Relaxed crystal structures

Cd5Te4S (R3m), relaxed in r2SCAN+rVV10:
{"group": "R3m", "cell": {"a": 4.513, "c": 55.361}, "sites": [["Cd", "3a", 0, 0, 0], ["Cd", "3a", 0, 0, 0.1949], ["Cd", "3a", 0, 0, 0.3898], ["Cd", "3a", 0, 0, 0.5974], ["Cd", "3a", 0, 0, 0.7923], ["Te", "3a", 0, 0, 0.1441], ["Te", "3a", 0, 0, 0.5466], ["Te", "3a", 0, 0, 0.7416], ["Te", "3a", 0, 0, 0.949], ["S", "3a", 0, 0, 0.3441]]}

Cd2ZnTe2Se (Imm2), relaxed in r2SCAN+rVV10:
{"group": "Imm2", "cell": {"a": 4.368, "b": 13.291, "c": 6.226}, "sites": [["Zn", "2a", 0, 0, 0], ["Cd", "4d", 0, 0.3445, 0.9674], ["Te", "4d", 0, 0.1586, 0.7485], ["Se", "2b", 0, 0.5, 0.7028]]}

HgCd2Te2Se (Cmc21), relaxed in r2SCAN+rVV10:
{"group": "Cmc2_1", "cell": {"a": 13.528, "b": 7.801, "c": 7.404}, "sites": [["Hg", "4a", 0, 0.1631, 0], ["Cd", "8b", 0.158, 0.3232, 0.4751], ["Te", "8b", 0.1656, 0.3336, 0.8561], ["Se", "4a", 0, 0.1575, 0.361]]}

Cs2Cd2Te2S (C2/m), relaxed in r2SCAN+rVV10:
{"group": "C2/m", "cell": {"a": 14.638, "b": 4.642, "c": 8.9, "beta": 121.45}, "sites": [["Cs", "4i", 0.4448, 0, 0.6827], ["Cd", "4i", 0.188, 0, 0.0717], ["Te", "4i", 0.1898, 0, 0.7424], ["S", "2a", 0, 0, 0]]}

Cd4ZnTe5 (I-4), relaxed in r2SCAN+rVV10:
{"group": "I-4", "cell": {"a": 10.154, "c": 6.435}, "sites": [["Zn", "2a", 0, 0, 0], ["Cd", "8g", 0.2042, 0.399, -0.0005], ["Te", "8g", 0.0938, 0.1917, 0.2349], ["Te", "2d", 0, 0.5, 0.75]]}

Cd5Te4S (I-4), relaxed in r2SCAN+rVV10:
{"group": "I-4", "cell": {"a": 10.084, "c": 6.378}, "sites": [["S", "2a", 0, 0, 0], ["Te", "8g", 0.2058, 0.3993, 0.001], ["Cd", "8g", 0.093, 0.1872, 0.2263], ["Cd", "2d", 0, 0.5, 0.75]]}
